Relaxed structures from a DFT study of Sn on Te's site in free-standing monolayer 2H-MoTe2

They can include metastable forms and reference structures, such as a clean host or a free molecule. Learned potentials proposed many of the starting structures, and made any amorphous part.

A slab (Mo36SnTe71, net moment 2 μB), relaxed in HSE06:
108
Lattice="21.0747 0 0 -10.5374 18.2512 0 0 0 20" pbc="T T F"
Te 0 2.028 7.969
Te 3.513 2.035 8.064
Te 7.026 2.031 8.115
Te 10.537 2.03 8.13
Te 14.049 2.031 8.116
Te 17.562 2.035 8.064
Te -1.764 5.067 8.066
Te 1.763 5.066 8.064
Te 5.271 5.071 8.115
Te 8.782 5.07 8.126
Te 12.292 5.07 8.126
Te 15.804 5.07 8.115
Te -3.516 8.111 8.114
Te 0 8.111 8.111
Te 3.516 8.111 8.115
Te 7.026 8.112 8.127
Te 10.537 8.111 8.134
Te 14.048 8.111 8.127
Te -5.271 11.152 8.129
Te -1.757 11.154 8.119
Te 1.757 11.154 8.119
Te 5.271 11.152 8.13
Te 8.781 11.151 8.126
Te 12.293 11.152 8.127
Te -7.027 14.192 8.114
Te -3.512 14.194 8.119
Te 0 14.195 8.126
Te 3.512 14.194 8.119
Te 7.028 14.193 8.116
Te 10.537 14.192 8.115
Te -8.787 17.232 8.065
Te -5.268 17.237 8.111
Te -1.755 17.237 8.118
Te 1.755 17.237 8.119
Te 5.268 17.237 8.112
Te 8.787 17.233 8.064
Mo -0.001 0.076 9.805
Mo -1.691 3.002 9.805
Mo 1.69 3.003 9.805
Mo 3.484 0.017 9.867
Mo 7.022 0.003 9.9
Mo 14.052 0.004 9.901
Mo 17.591 0.017 9.867
Mo 5.246 3.036 9.888
Mo 8.773 3.044 9.912
Mo 12.301 3.045 9.912
Mo 15.83 3.036 9.888
Mo 0 6.05 9.867
Mo -3.499 6.07 9.887
Mo 3.497 6.068 9.888
Mo 7.024 6.082 9.911
Mo 10.537 6.08 9.918
Mo 14.05 6.081 9.911
Mo -5.266 9.118 9.912
Mo -1.759 9.12 9.9
Mo 1.758 9.121 9.9
Mo 5.266 9.118 9.912
Mo 8.779 9.127 9.918
Mo 12.296 9.126 9.918
Mo -7.03 12.173 9.912
Mo -3.51 12.168 9.91
Mo 0 12.162 9.908
Mo 3.51 12.169 9.91
Mo 7.031 12.172 9.912
Mo 10.536 12.169 9.911
Mo -8.786 15.228 9.887
Mo -5.275 15.209 9.9
Mo -1.761 15.212 9.908
Mo 1.761 15.212 9.908
Mo 5.274 15.209 9.9
Mo 8.788 15.231 9.888
Mo 0 18.247 9.91
Te 3.436 2.029 11.652
Te 6.999 2.029 11.687
Te 10.537 2.027 11.695
Te 14.075 2.029 11.687
Te 17.639 2.029 11.653
Te -1.721 5.004 11.65
Te 1.72 5.003 11.651
Te 5.251 5.059 11.681
Te 8.775 5.067 11.703
Te 12.299 5.067 11.703
Te 15.823 5.059 11.681
Te -3.501 8.09 11.688
Te 0 8.08 11.668
Te 3.501 8.089 11.688
Te 7.02 8.107 11.702
Te 10.537 8.111 11.703
Te 14.055 8.107 11.702
Te -1.756 11.144 11.694
Te 1.755 11.145 11.694
Te -5.269 11.153 11.695
Te 5.268 11.153 11.695
Te 8.782 11.159 11.703
Te 12.293 11.159 11.702
Te -7.038 14.215 11.688
Te -3.52 14.2 11.694
Te 0 14.195 11.691
Te 3.52 14.2 11.694
Te 7.039 14.216 11.687
Te 10.537 14.215 11.681
Te -1.764 17.24 11.694
Te 1.764 17.241 11.695
Te -8.821 17.3 11.65
Te -5.296 17.253 11.668
Te 5.296 17.253 11.668
Te 8.821 17.302 11.652
Sn -0.001 2.027 12.031

A slab (Mo36SnTe71, charge -1, net moment 1 μB), relaxed in HSE06:
108
Lattice="21.0747 0 0 -10.5374 18.2512 0 0 0 20" pbc="T T F"
Te -0.002 2.027 8.037
Te 3.511 2.011 8.092
Te 7.023 2.023 8.135
Te 10.537 2.027 8.149
Te 14.053 2.03 8.14
Te 17.572 2.038 8.112
Te -1.771 5.1 8.081
Te 1.739 5.073 8.095
Te 5.252 5.061 8.138
Te 8.771 5.065 8.149
Te 12.287 5.068 8.148
Te 15.8 5.074 8.13
Te -3.518 8.124 8.133
Te -0.005 8.13 8.124
Te 3.506 8.111 8.136
Te 7.015 8.106 8.149
Te 14.045 8.113 8.144
Te 12.292 11.15 8.144
Te -5.267 11.154 8.143
Te -1.753 11.164 8.136
Te 1.759 11.161 8.142
Te 5.268 11.154 8.15
Te 8.776 11.151 8.149
Te -7.016 14.185 8.132
Te -3.501 14.192 8.135
Te 0.008 14.199 8.144
Te 3.518 14.2 8.145
Te 7.028 14.199 8.14
Te 10.538 14.19 8.13
Te -8.76 17.21 8.079
Te -5.252 17.223 8.121
Te -1.747 17.235 8.141
Te 1.763 17.239 8.144
Te 5.28 17.244 8.137
Te 8.796 17.245 8.114
Te 10.529 8.108 8.152
Mo 0.071 0.033 9.845
Mo 1.7 3.002 9.827
Mo -1.7 3.083 9.847
Mo 14.058 0.002 9.926
Mo 17.58 0.014 9.906
Mo 5.247 3.024 9.907
Mo 8.772 3.036 9.932
Mo 12.296 3.04 9.932
Mo 15.817 3.049 9.911
Mo -3.51 6.086 9.904
Mo -0.035 6.089 9.891
Mo 3.486 6.072 9.908
Mo 7.009 6.075 9.93
Mo 10.529 6.079 9.936
Mo 14.047 6.086 9.927
Mo -5.271 9.128 9.927
Mo -1.757 9.138 9.917
Mo 1.751 9.129 9.921
Mo 5.258 9.12 9.932
Mo 8.772 9.122 9.936
Mo 12.29 9.124 9.933
Mo -7.025 12.165 9.927
Mo -3.507 12.17 9.927
Mo 0.001 12.171 9.929
Mo 3.512 12.173 9.932
Mo 7.024 12.173 9.933
Mo 10.538 12.167 9.927
Mo -8.777 15.213 9.904
Mo -5.257 15.202 9.916
Mo -1.751 15.208 9.928
Mo 1.762 15.213 9.932
Mo 5.275 15.217 9.926
Mo 8.793 15.217 9.911
Mo -7.034 18.218 9.888
Mo -3.51 18.245 9.92
Mo 0.005 18.249 9.932
Te 3.432 2.004 11.665
Te 6.997 2.021 11.706
Te 10.536 2.027 11.716
Te 14.075 2.032 11.709
Te 17.637 2.055 11.67
Te -1.74 5.046 11.691
Te 1.695 5.006 11.663
Te 5.232 5.048 11.698
Te 8.766 5.063 11.718
Te 12.295 5.068 11.717
Te 15.82 5.069 11.699
Te -3.506 8.104 11.701
Te -0.007 8.101 11.695
Te 3.492 8.089 11.707
Te 7.011 8.102 11.718
Te 10.532 8.109 11.72
Te 14.051 8.11 11.716
Te -5.267 11.155 11.713
Te -1.755 11.153 11.713
Te 1.756 11.151 11.714
Te 5.267 11.153 11.717
Te 8.78 11.158 11.717
Te 12.293 11.157 11.716
Te -7.028 14.206 11.7
Te -3.511 14.197 11.713
Te 0.004 14.198 11.716
Te 3.523 14.203 11.717
Te 7.041 14.217 11.709
Te 10.545 14.211 11.699
Te -5.279 17.236 11.693
Te -1.758 17.238 11.713
Te 1.768 17.242 11.717
Te -8.789 17.266 11.69
Te 5.297 17.254 11.702
Te 8.844 17.295 11.667
Sn -0.038 2.008 11.963

A slab (Mo36SnTe71, charge -2), relaxed in HSE06:
108
Lattice="21.0747 0 0 -10.5374 18.2512 0 0 0 20" pbc="T T F"
Te 0 2.028 8.111
Te 3.526 2.013 8.125
Te 17.55 2.013 8.125
Te -1.75 5.088 8.125
Te 1.75 5.088 8.125
Te 0 8.125 8.149
Te -8.762 17.233 8.125
Te -5.257 17.231 8.149
Te 5.258 17.231 8.149
Te 8.762 17.233 8.125
Te 7.029 2.021 8.157
Te 10.538 2.024 8.167
Te 14.046 2.021 8.157
Te 5.263 5.066 8.155
Te 8.78 5.066 8.167
Te 12.296 5.066 8.168
Te 15.813 5.066 8.155
Te -3.508 8.119 8.157
Te 3.509 8.118 8.156
Te 7.021 8.112 8.167
Te 10.538 8.111 8.172
Te 14.055 8.112 8.168
Te -5.265 11.155 8.166
Te -1.754 11.16 8.161
Te 1.754 11.16 8.161
Te 5.265 11.155 8.166
Te 8.779 11.157 8.167
Te 12.296 11.157 8.167
Te -7.016 14.195 8.157
Te -3.505 14.194 8.161
Te 0 14.195 8.163
Te 3.506 14.194 8.161
Te 7.017 14.195 8.156
Te 10.538 14.203 8.155
Te -1.751 17.232 8.161
Te 1.752 17.232 8.161
Mo 0 0 9.872
Mo -1.755 3.042 9.872
Mo 1.757 3.041 9.872
Mo 5.268 3.031 9.929
Mo 8.781 3.035 9.95
Mo 12.295 3.035 9.95
Mo 15.808 3.031 9.929
Mo -3.502 6.088 9.929
Mo 0 6.101 9.925
Mo 3.503 6.088 9.929
Mo 7.02 6.081 9.946
Mo 14.055 6.081 9.946
Mo -5.262 9.128 9.95
Mo -1.752 9.136 9.943
Mo 1.753 9.136 9.942
Mo 5.263 9.128 9.949
Mo -7.019 12.172 9.95
Mo 7.02 12.171 9.949
Mo 10.538 12.173 9.946
Mo -8.772 15.216 9.929
Mo -5.258 15.207 9.943
Mo 5.258 15.207 9.942
Mo 8.773 15.216 9.929
Mo -7.009 18.242 9.925
Mo -3.505 18.243 9.943
Mo 3.506 18.243 9.943
Mo 7.01 18.242 9.925
Mo 10.538 6.08 9.953
Mo 8.779 9.127 9.953
Mo 12.297 9.127 9.953
Mo -3.507 12.17 9.95
Mo 0 12.172 9.95
Mo 3.508 12.17 9.95
Mo -1.752 15.207 9.95
Mo 1.753 15.207 9.95
Mo 0 18.245 9.95
Te 3.46 2.027 11.701
Te 7.008 2.022 11.727
Te 10.538 2.024 11.735
Te 14.068 2.022 11.727
Te 17.616 2.027 11.701
Te -1.729 5.024 11.701
Te 1.729 5.024 11.7
Te 5.245 5.056 11.715
Te 8.774 5.065 11.733
Te 12.302 5.065 11.733
Te 15.83 5.056 11.715
Te -3.499 8.099 11.727
Te 0 8.105 11.723
Te 3.499 8.099 11.726
Te 7.017 8.107 11.733
Te 10.538 8.111 11.735
Te 14.058 8.107 11.733
Te -5.265 11.155 11.735
Te -1.754 11.152 11.735
Te 1.755 11.152 11.735
Te 5.266 11.155 11.734
Te 8.781 11.163 11.733
Te 12.294 11.163 11.733
Te -7.029 14.213 11.727
Te -3.512 14.198 11.735
Te 0 14.195 11.738
Te 3.513 14.197 11.735
Te 7.029 14.213 11.726
Te 10.538 14.223 11.714
Te -5.274 17.24 11.723
Te -1.758 17.236 11.735
Te 1.759 17.236 11.735
Te 5.275 17.24 11.723
Te -8.806 17.283 11.701
Te 8.807 17.283 11.701
Sn 0 2.028 11.889

A slab (Mo36SnTe71, charge +2), relaxed in rev-vdW-DF2:
108
Lattice="21.2289 0 0 -10.6145 18.3848 0 0 0 20" pbc="T T F"
Te 0.001 2.043 7.82
Te 3.517 2.073 8.006
Te 17.714 2.074 8.008
Te -1.784 5.072 8.008
Te 1.786 5.074 8.005
Te -8.884 17.367 8.01
Te 8.883 17.366 8.009
Te 10.615 2.049 8.084
Te 7.077 2.054 8.063
Te 14.153 2.054 8.062
Te 5.315 5.11 8.067
Te 8.85 5.111 8.076
Te 12.38 5.111 8.076
Te 15.916 5.111 8.067
Te -3.547 8.165 8.063
Te 0 8.155 8.071
Te 3.549 8.166 8.062
Te 7.083 8.173 8.076
Te 10.615 8.171 8.084
Te 14.148 8.172 8.077
Te -5.313 11.232 8.085
Te -1.773 11.229 8.072
Te 1.773 11.229 8.072
Te 5.314 11.232 8.084
Te 8.848 11.23 8.077
Te 12.382 11.23 8.077
Te -7.086 14.294 8.064
Te -3.546 14.299 8.072
Te 0 14.299 8.084
Te 3.546 14.3 8.072
Te 7.087 14.294 8.063
Te 10.615 14.292 8.069
Te -5.322 17.372 8.072
Te -1.773 17.369 8.072
Te 1.773 17.37 8.071
Te 5.322 17.372 8.071
Mo 3.455 0.049 9.826
Mo 17.773 0.047 9.825
Mo -0.002 0.167 9.765
Mo -1.624 2.981 9.765
Mo 1.629 2.984 9.763
Mo 0.001 6.033 9.825
Mo 7.064 0.021 9.877
Mo 10.614 0.001 9.887
Mo 14.166 0.02 9.877
Mo 5.269 3.054 9.862
Mo 8.832 3.073 9.891
Mo 12.397 3.073 9.891
Mo 15.96 3.055 9.862
Mo -3.51 6.099 9.863
Mo 3.512 6.101 9.861
Mo 7.081 6.13 9.888
Mo 10.615 6.128 9.896
Mo 14.15 6.13 9.889
Mo -1.78 9.171 9.878
Mo 1.781 9.171 9.877
Mo 5.309 9.177 9.891
Mo 8.846 9.193 9.896
Mo 12.384 9.192 9.897
Mo 15.921 9.176 9.892
Mo 0 12.241 9.886
Mo -3.539 12.256 9.888
Mo 3.539 12.256 9.887
Mo 7.091 12.264 9.892
Mo 10.615 12.253 9.89
Mo 14.138 12.264 9.892
Mo -5.331 15.322 9.878
Mo -1.783 15.329 9.886
Mo 1.783 15.329 9.885
Mo 5.332 15.322 9.877
Mo -8.856 15.359 9.864
Mo 8.857 15.358 9.863
Te 3.432 2.048 11.643
Te 17.797 2.048 11.641
Te -1.718 5.011 11.642
Te 1.722 5.014 11.641
Te -8.903 17.454 11.643
Te 8.902 17.453 11.642
Te 10.615 2.046 11.696
Te 7.045 2.051 11.694
Te 14.185 2.05 11.694
Te 5.296 5.1 11.68
Te 8.843 5.107 11.71
Te 12.387 5.107 11.71
Te 15.935 5.099 11.681
Te -3.528 8.139 11.694
Te 0.001 8.107 11.652
Te 3.53 8.14 11.694
Te 7.076 8.168 11.71
Te 10.615 8.171 11.71
Te 14.154 8.168 11.711
Te -5.31 11.233 11.697
Te -1.769 11.218 11.696
Te 1.771 11.218 11.695
Te 5.31 11.233 11.697
Te 8.848 11.237 11.711
Te 12.382 11.237 11.711
Te -7.098 14.323 11.695
Te -3.553 14.307 11.696
Te 0 14.299 11.688
Te 3.554 14.307 11.695
Te 7.099 14.323 11.695
Te 10.615 14.314 11.682
Te -5.363 17.396 11.653
Te -1.783 17.373 11.695
Te 1.784 17.373 11.695
Te 5.363 17.396 11.653
Sn -0.004 2.043 12.18

A slab (Mo36SnTe71, charge +1, net moment 1 μB), relaxed in rev-vdW-DF2:
108
Lattice="21.2289 0 0 -10.6145 18.3848 0 0 0 20" pbc="T T F"
Te 0.009 2.05 7.883
Te 3.538 2.066 8.017
Te 17.696 2.06 8.012
Te 1.789 5.094 8.02
Te 8.863 17.36 8.014
Te 10.616 2.047 8.09
Te 14.149 2.05 8.072
Te 7.081 2.05 8.074
Te -1.769 5.062 8.056
Te 5.319 5.114 8.072
Te 8.853 5.111 8.085
Te 12.385 5.111 8.089
Te 15.922 5.104 8.083
Te -3.541 8.157 8.087
Te 0.001 8.155 8.081
Te 3.547 8.171 8.074
Te 7.084 8.175 8.086
Te 10.619 8.174 8.097
Te 14.153 8.17 8.098
Te -5.313 11.232 8.103
Te -1.775 11.226 8.09
Te 1.768 11.229 8.083
Te 5.312 11.234 8.09
Te 8.849 11.234 8.089
Te 12.384 11.236 8.098
Te -7.09 14.304 8.087
Te -3.549 14.299 8.09
Te -0.006 14.296 8.091
Te 3.537 14.296 8.078
Te 7.081 14.293 8.073
Te 10.612 14.3 8.083
Te -8.885 17.386 8.057
Te -5.319 17.372 8.08
Te -1.774 17.366 8.082
Te 1.766 17.364 8.078
Te 5.309 17.365 8.076
Mo 17.753 0.037 9.838
Mo -0.081 0.154 9.792
Mo -1.681 2.918 9.792
Mo 1.696 3.017 9.789
Mo 7.067 0.014 9.887
Mo 10.613 -0.001 9.894
Mo 14.155 0.013 9.882
Mo 3.496 0.053 9.852
Mo 15.955 3.042 9.875
Mo 5.286 3.063 9.869
Mo 8.839 3.07 9.897
Mo 12.394 3.069 9.898
Mo -3.52 6.095 9.883
Mo 0.023 6.065 9.853
Mo 3.528 6.111 9.87
Mo 7.083 6.132 9.894
Mo 10.618 6.128 9.905
Mo 14.155 6.121 9.903
Mo -1.77 9.172 9.894
Mo 1.776 9.177 9.887
Mo 5.31 9.184 9.897
Mo 8.847 9.195 9.905
Mo 12.386 9.194 9.911
Mo 15.927 9.179 9.909
Mo -0.001 12.245 9.897
Mo -3.54 12.256 9.904
Mo 3.537 12.256 9.894
Mo 7.086 12.263 9.898
Mo 10.61 12.262 9.903
Mo 14.143 12.268 9.909
Mo -5.326 15.331 9.894
Mo -1.78 15.326 9.897
Mo 1.775 15.324 9.891
Mo 5.319 15.317 9.882
Mo -8.866 15.353 9.883
Mo 8.844 15.36 9.875
Te -1.715 4.991 11.639
Te -8.917 17.469 11.637
Te 10.614 2.043 11.703
Te 14.176 2.042 11.7
Te 17.765 2.023 11.676
Te 3.465 2.063 11.665
Te 7.052 2.051 11.698
Te 1.751 5.031 11.664
Te 5.3 5.102 11.687
Te 8.844 5.107 11.714
Te 12.387 5.103 11.718
Te 15.937 5.086 11.697
Te -3.522 8.135 11.708
Te 0.006 8.12 11.678
Te 3.533 8.146 11.698
Te 7.075 8.169 11.713
Te 10.615 8.171 11.719
Te 14.157 8.164 11.72
Te -5.309 11.234 11.714
Te -1.768 11.22 11.708
Te 1.77 11.221 11.704
Te 5.308 11.235 11.703
Te 8.844 11.24 11.718
Te 12.38 11.243 11.72
Te -7.1 14.331 11.708
Te -3.551 14.308 11.708
Te -0.001 14.299 11.699
Te 3.546 14.304 11.7
Te 7.087 14.32 11.699
Te 10.604 14.322 11.698
Te -5.349 17.395 11.678
Te -1.781 17.372 11.703
Te 1.777 17.368 11.7
Te 5.345 17.386 11.66
Te 8.865 17.439 11.674
Sn 0.011 2.049 12.117

A slab (Mo36SnTe71), relaxed in rev-vdW-DF2:
108
Lattice="21.2289 0 0 -10.6145 18.3848 0 0 0 20" pbc="T T F"
Te 3.592 2.038 8.139
Te 17.64 2.037 8.138
Te -1.789 5.154 8.138
Te 1.792 5.155 8.138
Te -8.813 17.319 8.138
Te 8.815 17.321 8.138
Te 7.102 2.04 8.174
Te 10.615 2.041 8.213
Te 14.129 2.04 8.173
Te 5.301 5.103 8.24
Te 8.848 5.108 8.187
Te 12.382 5.108 8.188
Te 15.929 5.103 8.241
Te -3.546 8.193 8.174
Te 0 8.161 8.238
Te 3.548 8.193 8.174
Te 7.079 8.172 8.187
Te 10.615 8.171 8.214
Te 14.151 8.172 8.188
Te -5.305 11.235 8.213
Te -1.767 11.239 8.182
Te 1.768 11.239 8.182
Te 5.306 11.235 8.213
Te 8.846 11.232 8.187
Te 12.384 11.232 8.188
Te -7.06 14.279 8.174
Te -3.533 14.298 8.183
Te 0 14.299 8.209
Te 3.534 14.298 8.182
Te 7.061 14.279 8.173
Te 10.615 14.306 8.239
Te -5.315 17.369 8.239
Te -1.765 17.36 8.182
Te 1.766 17.36 8.182
Te 5.317 17.369 8.239
Te 0.002 2.041 8.448
Mo 3.475 0.037 10.006
Mo 7.114 0.022 10.004
Mo 14.116 0.022 10.004
Mo 17.756 0.038 10.006
Mo 5.332 2.997 10.003
Mo 15.899 2.995 10.003
Mo 8.834 3.073 10.007
Mo 12.397 3.073 10.007
Mo 2.004 3.199 9.992
Mo 19.229 3.198 9.992
Mo 0.001 6.054 10.005
Mo 7.103 6.143 10.007
Mo 10.615 6.11 10.007
Mo 14.127 6.143 10.007
Mo -3.489 6.182 10.003
Mo 3.492 6.182 10.003
Mo -1.805 9.213 10.004
Mo 1.806 9.213 10.004
Mo 5.309 9.176 10.007
Mo 8.829 9.201 10.007
Mo 12.4 9.201 10.008
Mo 15.922 9.176 10.007
Mo 0.001 12.239 10.003
Mo 10.615 12.225 10.007
Mo -3.517 12.268 10.005
Mo 3.518 12.268 10.004
Mo 7.091 12.263 10.007
Mo 14.14 12.263 10.007
Mo -8.774 15.333 10.003
Mo -5.307 15.278 10.004
Mo -1.783 15.329 10.004
Mo 1.785 15.329 10.003
Mo 5.308 15.277 10.003
Mo 8.775 15.334 10.003
Mo 10.615 18.112 9.992
Mo 0.001 18.361 10.004
Sn 0.002 2.04 11.39
Te 7.098 2.037 11.837
Te 10.615 2.039 11.799
Te 14.133 2.038 11.837
Te 5.301 5.103 11.769
Te 8.847 5.107 11.827
Te 12.383 5.107 11.827
Te 15.93 5.102 11.768
Te -3.543 8.191 11.837
Te 0 8.163 11.769
Te 3.544 8.191 11.837
Te 7.078 8.172 11.827
Te 10.615 8.171 11.801
Te 14.152 8.172 11.827
Te -5.303 11.236 11.799
Te -1.766 11.239 11.826
Te 1.767 11.239 11.825
Te 5.304 11.236 11.799
Te 8.845 11.233 11.827
Te 12.384 11.234 11.827
Te -7.06 14.283 11.837
Te -3.532 14.299 11.825
Te 0.001 14.299 11.797
Te 3.534 14.299 11.825
Te 7.062 14.284 11.837
Te 10.615 14.307 11.768
Te -5.313 17.367 11.769
Te -1.766 17.359 11.826
Te 1.767 17.359 11.825
Te 5.314 17.368 11.768
Te 3.579 2.038 11.862
Te 17.653 2.038 11.862
Te -1.783 5.142 11.862
Te 1.784 5.143 11.862
Te -8.821 17.33 11.862
Te 8.822 17.331 11.862

A slab (Mo36SnTe71, charge -1, net moment 1 μB), relaxed in rev-vdW-DF2:
108
Lattice="21.2289 0 0 -10.6145 18.3848 0 0 0 20" pbc="T T F"
Te 3.564 2.032 8.172
Te 7.087 2.039 8.199
Te 10.615 2.041 8.212
Te 14.143 2.038 8.196
Te 17.664 2.031 8.17
Te -1.769 5.136 8.171
Te 1.775 5.137 8.172
Te 5.303 5.102 8.218
Te 8.847 5.105 8.208
Te 12.387 5.106 8.206
Te 15.931 5.105 8.215
Te -3.537 8.184 8.196
Te 0.002 8.177 8.211
Te 3.541 8.181 8.199
Te 7.076 8.17 8.209
Te 10.616 8.172 8.216
Te 14.156 8.173 8.206
Te -5.306 11.239 8.211
Te -1.768 11.242 8.201
Te 1.767 11.24 8.202
Te 5.304 11.235 8.213
Te 8.843 11.236 8.208
Te 12.384 11.238 8.207
Te -7.07 14.296 8.197
Te -3.535 14.3 8.201
Te -0.002 14.3 8.209
Te 3.531 14.297 8.202
Te 7.064 14.292 8.198
Te 10.611 14.307 8.216
Te -8.825 17.347 8.171
Te 8.819 17.347 8.171
Te -5.304 17.363 8.211
Te -1.767 17.361 8.202
Te 1.764 17.359 8.202
Te 5.301 17.36 8.211
Te 0 2.043 8.286
Mo 3.531 0.003 10.008
Mo 7.09 0.002 10.013
Mo 14.137 0.001 10.012
Mo 17.692 0.003 10.008
Mo 5.316 3.037 10.009
Mo 15.914 3.039 10.005
Mo 1.855 3.115 9.978
Mo 8.844 3.063 10.018
Mo 12.388 3.063 10.016
Mo 19.374 3.114 9.978
Mo 0.003 6.124 10.008
Mo 3.522 6.148 10.009
Mo 7.083 6.13 10.017
Mo 10.617 6.122 10.018
Mo 14.151 6.132 10.014
Mo -3.517 6.15 10.005
Mo -5.303 9.193 10.015
Mo -1.776 9.206 10.012
Mo 1.778 9.204 10.013
Mo 5.305 9.19 10.019
Mo 8.841 9.195 10.019
Mo 12.391 9.197 10.018
Mo -7.077 12.263 10.016
Mo -3.531 12.263 10.015
Mo -0.001 12.256 10.015
Mo 3.529 12.26 10.017
Mo 7.075 12.258 10.018
Mo 10.613 12.252 10.015
Mo -8.821 15.328 10.007
Mo -5.303 15.309 10.012
Mo -1.772 15.323 10.015
Mo 1.768 15.321 10.015
Mo 5.298 15.307 10.013
Mo 8.815 15.327 10.007
Mo 10.612 18.286 9.978
Mo -0.001 18.376 10.016
Sn 0.001 2.043 11.728
Te 3.531 2.037 11.828
Te 7.077 2.038 11.829
Te 10.616 2.04 11.822
Te 14.154 2.039 11.827
Te 17.696 2.039 11.826
Te -1.76 5.104 11.826
Te 1.763 5.105 11.828
Te 5.297 5.099 11.805
Te 8.846 5.105 11.828
Te 12.39 5.105 11.826
Te 15.938 5.101 11.801
Te -3.533 8.175 11.827
Te 0.001 8.172 11.809
Te 3.535 8.173 11.83
Te 7.075 8.169 11.829
Te 10.617 8.172 11.822
Te 14.159 8.171 11.826
Te -5.305 11.239 11.82
Te -1.769 11.238 11.827
Te 1.766 11.237 11.829
Te 5.303 11.236 11.823
Te 8.844 11.239 11.828
Te 12.384 11.241 11.826
Te -7.075 14.304 11.828
Te -3.538 14.302 11.827
Te -0.002 14.3 11.822
Te 3.533 14.299 11.828
Te 7.069 14.301 11.828
Te 10.611 14.315 11.803
Te -8.848 17.372 11.827
Te -5.309 17.365 11.809
Te -1.769 17.362 11.828
Te 1.767 17.361 11.827
Te 5.305 17.363 11.809
Te 8.841 17.372 11.827

A slab (Mo36SnTe71, charge -2), relaxed in rev-vdW-DF2:
108
Lattice="21.2289 0 0 -10.6145 18.3848 0 0 0 20" pbc="T T F"
Te 0.002 2.044 8.077
Te 3.546 2.031 8.106
Te 7.079 2.036 8.132
Te 10.615 2.039 8.138
Te 14.152 2.037 8.129
Te 17.684 2.032 8.102
Te -1.759 5.118 8.104
Te 1.765 5.122 8.103
Te 5.302 5.103 8.127
Te 8.844 5.103 8.142
Te 12.388 5.104 8.14
Te 15.932 5.104 8.124
Te -3.531 8.177 8.129
Te 0.002 8.186 8.117
Te 3.534 8.178 8.131
Te 7.072 8.171 8.142
Te 10.615 8.172 8.144
Te 14.159 8.172 8.14
Te -5.304 11.239 8.137
Te -1.767 11.243 8.132
Te 1.766 11.243 8.132
Te 5.303 11.238 8.138
Te 8.842 11.241 8.141
Te 12.385 11.241 8.141
Te -7.07 14.303 8.131
Te -3.533 14.299 8.133
Te -0.001 14.3 8.133
Te 3.53 14.299 8.132
Te 7.068 14.303 8.13
Te 10.613 14.309 8.126
Te -8.83 17.363 8.103
Te -5.296 17.358 8.118
Te -1.765 17.359 8.133
Te 1.764 17.359 8.132
Te 5.296 17.358 8.116
Te 8.832 17.366 8.105
Mo 0.004 0.018 9.875
Mo -1.754 3.054 9.875
Mo 1.755 3.06 9.874
Mo 5.305 3.055 9.927
Mo 8.845 3.056 9.946
Mo 12.386 3.057 9.944
Mo 15.926 3.057 9.924
Mo -3.527 6.13 9.924
Mo 3.53 6.131 9.926
Mo 7.07 6.124 9.943
Mo 10.616 6.126 9.948
Mo 14.163 6.125 9.941
Mo 0.003 6.152 9.921
Mo -5.298 9.197 9.944
Mo -1.761 9.204 9.936
Mo 1.763 9.204 9.937
Mo 5.3 9.197 9.946
Mo 8.843 9.195 9.949
Mo 12.387 9.195 9.948
Mo -7.07 12.263 9.945
Mo -3.533 12.261 9.944
Mo -0.001 12.264 9.944
Mo 3.532 12.261 9.944
Mo 7.069 12.263 9.945
Mo 10.614 12.267 9.942
Mo -8.841 15.33 9.926
Mo -5.296 15.322 9.938
Mo -1.765 15.319 9.944
Mo 1.763 15.319 9.943
Mo 5.293 15.323 9.936
Mo 8.838 15.329 9.925
Mo -7.058 18.372 9.923
Mo -3.532 18.374 9.938
Mo 0 18.379 9.944
Mo 3.533 18.374 9.936
Mo 7.055 18.376 9.92
Te 3.482 2.04 11.719
Te 7.058 2.036 11.745
Te 14.172 2.037 11.742
Te 17.746 2.041 11.72
Te -1.736 5.06 11.718
Te 1.74 5.063 11.721
Te 5.284 5.093 11.738
Te 12.394 5.102 11.75
Te 15.948 5.094 11.735
Te -3.522 8.159 11.742
Te 0.001 8.168 11.744
Te 3.523 8.16 11.744
Te 14.163 8.167 11.749
Te -7.08 14.32 11.744
Te 7.078 14.321 11.743
Te 10.612 14.329 11.737
Te -8.871 17.414 11.722
Te -5.311 17.366 11.745
Te 5.31 17.367 11.743
Te 8.87 17.415 11.717
Te 10.616 2.039 11.753
Te 8.839 5.102 11.751
Te 7.068 8.168 11.752
Te 10.616 8.172 11.754
Te -5.303 11.238 11.752
Te -1.767 11.236 11.752
Te 1.766 11.236 11.752
Te 5.302 11.239 11.753
Te 8.844 11.247 11.751
Te 12.384 11.246 11.75
Te -3.538 14.302 11.752
Te -0.001 14.3 11.756
Te 3.536 14.303 11.752
Te -1.77 17.362 11.753
Te 1.771 17.363 11.751
Sn 0.002 2.044 11.923
